Relaxed crystal structures

Ca2SbCl (I41/amd), relaxed in HSEsol:
{"group": "I4_1/amd", "origin": 2, "cell": {"a": 6.085, "c": 12.478}, "sites": [["Ca", "8e", 0, 0.25, 0.1194], ["Sb", "4a", 0, 0.75, 0.125], ["Cl", "4b", 0, 0.25, 0.375]]}

Ca2AsCl (R-3m), relaxed in HSEsol:
{"group": "R-3m", "cell": {"a": 4.238, "c": 20.054}, "sites": [["Ca", "6c", 0, 0, 0.2602], ["As", "3a", 0, 0, 0], ["Cl", "3b", 0, 0, 0.5]]}

Ca2AsBr (R-3m), relaxed in HSEsol:
{"group": "R-3m", "cell": {"a": 4.282, "c": 20.883}, "sites": [["Ca", "6c", 0, 0, 0.2637], ["As", "3a", 0, 0, 0], ["Br", "3b", 0, 0, 0.5]]}

Ca2AsI (R-3m), relaxed in HSEsol:
{"group": "R-3m", "cell": {"a": 4.348, "c": 22.099}, "sites": [["Ca", "6c", 0, 0, 0.2685], ["As", "3a", 0, 0, 0], ["I", "3b", 0, 0, 0.5]]}

Sr2AsI (R-3m), relaxed in HSEsol:
{"group": "R-3m", "cell": {"a": 4.566, "c": 23.236}, "sites": [["Sr", "6c", 0, 0, 0.267], ["As", "3a", 0, 0, 0], ["I", "3b", 0, 0, 0.5]]}

Ba2PI (R-3m), relaxed in HSEsol:
{"group": "R-3m", "cell": {"a": 4.695, "c": 24.616}, "sites": [["Ba", "6c", 0, 0, 0.2667], ["P", "3a", 0, 0, 0], ["I", "3b", 0, 0, 0.5]]}

Ba2NCl (R-3m), relaxed in HSEsol:
{"group": "R-3m", "cell": {"a": 4.051, "c": 22.578}, "sites": [["Ba", "6c", 0, 0, 0.2689], ["N", "3a", 0, 0, 0], ["Cl", "3b", 0, 0, 0.5]]}

Ba2NBr (R-3m), relaxed in HSEsol:
{"group": "R-3m", "cell": {"a": 4.083, "c": 23.44}, "sites": [["Ba", "6c", 0, 0, 0.2717], ["N", "3a", 0, 0, 0], ["Br", "3b", 0, 0, 0.5]]}

Sr2NF (R-3m), relaxed in HSEsol:
{"group": "R-3m", "cell": {"a": 3.729, "c": 18.221}, "sites": [["Sr", "6c", 0, 0, 0.2591], ["N", "3a", 0, 0, 0], ["F", "3b", 0, 0, 0.5]]}

Sr2NF (Fd-3m), relaxed in HSEsol:
{"group": "Fd-3m", "origin": 2, "cell": {"a": 10.537}, "sites": [["Sr", "32e", 0.2591, 0.2591, 0.2591], ["N", "16d", 0.5, 0.5, 0.5], ["F", "16c", 0, 0, 0]]}

Sr2PBr (R-3m), relaxed in HSEsol:
{"group": "R-3m", "cell": {"a": 4.421, "c": 21.886}, "sites": [["Sr", "6c", 0, 0, 0.2636], ["P", "3a", 0, 0, 0], ["Br", "3b", 0, 0, 0.5]]}

Sr2PI (P63/mmc), relaxed in HSEsol:
{"group": "P6_3/mmc", "cell": {"a": 4.474, "c": 15.552}, "sites": [["Sr", "4f", "1/3", "2/3", 0.097], ["P", "2a", 0, 0, 0], ["I", "2d", "1/3", "2/3", 0.75]]}

Sr2PI (Fd-3m), relaxed in HSEsol:
{"group": "Fd-3m", "origin": 2, "cell": {"a": 12.876}, "sites": [["Sr", "32e", 0.2673, 0.2673, 0.2673], ["P", "16d", 0.5, 0.5, 0.5], ["I", "16c", 0, 0, 0]]}
